Relaxed structures: In0.9375Al0.0625As0.875Sb0.125/In0.5625Al0.4375As0.5625Sb0.4375 on GaSb(001)

Each layer is strained to the substrate's lattice, and an alloy is one quasirandom cell.

A superlattice of the two layers (Al13As34In35Sb14), relaxed in r2SCAN:
96
Lattice="8.6394 0 0 0 8.6394 0 0 0 36.59" pbc="T T T"
In 0.041 0.1 0.734
In 0.03 4.206 0.801
In 4.305 4.254 0.844
In 4.291 0.063 0.861
As 6.517 0.034 2.256
As 6.489 4.282 2.335
As 2.131 0.035 2.351
As 2.164 4.283 2.385
In 6.481 6.521 3.788
In 2.167 2.142 3.92
In 6.476 2.115 3.851
In 2.165 6.497 3.854
As 8.617 6.502 5.335
As 4.347 2.033 5.406
As 8.616 2.142 5.377
As 4.348 6.601 5.385
Al 4.332 0.01 6.848
In 4.398 4.309 6.763
In 8.541 4.333 6.821
In 8.637 8.631 6.903
As 2.289 0.03 8.295
As 6.357 0.018 8.295
Sb 2.171 4.311 8.403
As 6.447 4.3 8.391
In 6.373 6.505 9.826
In 6.453 2.131 9.916
In 2.283 6.61 9.93
In 2.179 2.051 10.017
As 4.348 2.148 11.516
As 8.606 2.118 11.49
As 4.36 6.492 11.512
Sb 8.614 6.516 11.465
In 4.331 4.321 13.029
In 4.356 8.639 13.034
In 8.595 0.074 13.145
In 8.622 4.242 13.071
As 2.194 0.003 14.539
As 6.433 0.001 14.646
As 2.169 4.323 14.554
As 6.463 4.324 14.62
In 2.188 2.153 16.045
In 6.434 2.161 16.139
In 2.188 6.495 16.076
In 6.441 6.487 16.179
As 0.03 2.07 17.551
As 0.039 6.578 17.611
As 4.269 2.166 17.664
As 4.265 6.47 17.741
Al 0.106 0.029 18.948
Al 4.206 0.041 18.996
In 0.063 4.303 18.991
Al 4.209 4.269 19.001
As 2.14 0.111 20.391
Sb 6.494 0.099 20.4
As 2.242 4.206 20.47
Sb 6.374 4.24 20.536
In 2.191 6.486 21.827
Al 2.106 2.152 21.883
Al 6.572 2.124 22.102
In 6.424 6.537 22.088
As 0.076 2.182 23.358
Sb 4.275 2.082 23.491
Sb 0.074 6.447 23.609
Sb 4.211 6.555 23.739
In 0.139 0.162 25.067
Al 4.156 0.082 25.209
In 0.048 4.145 25.173
In 4.295 4.239 25.286
Sb 6.415 0.037 26.581
As 2.219 0.16 26.707
As 6.525 4.263 26.726
As 2.133 4.173 26.807
In 2.121 6.511 28.102
Al 2.171 2.14 28.211
In 6.56 6.431 28.236
In 6.455 2.186 28.333
As 0.144 2.056 29.62
As 4.159 2.162 29.724
As 0.073 6.584 29.748
Sb 4.279 6.463 29.88
Al 0.13 0.052 31.078
In 0.122 4.276 31.085
Al 4.186 0.17 31.207
Al 4.163 4.135 31.22
Sb 6.522 0.157 32.546
As 2.114 0.137 32.595
Sb 6.424 4.17 32.623
As 2.203 4.178 32.698
In 2.176 6.498 34.006
Al 2.055 2.141 34.127
In 6.453 6.504 34.118
Al 6.631 2.143 34.301
Sb 4.299 2.142 35.615
As 0.067 2.169 35.659
Sb 0.029 6.456 35.756
Sb 4.279 6.49 35.804
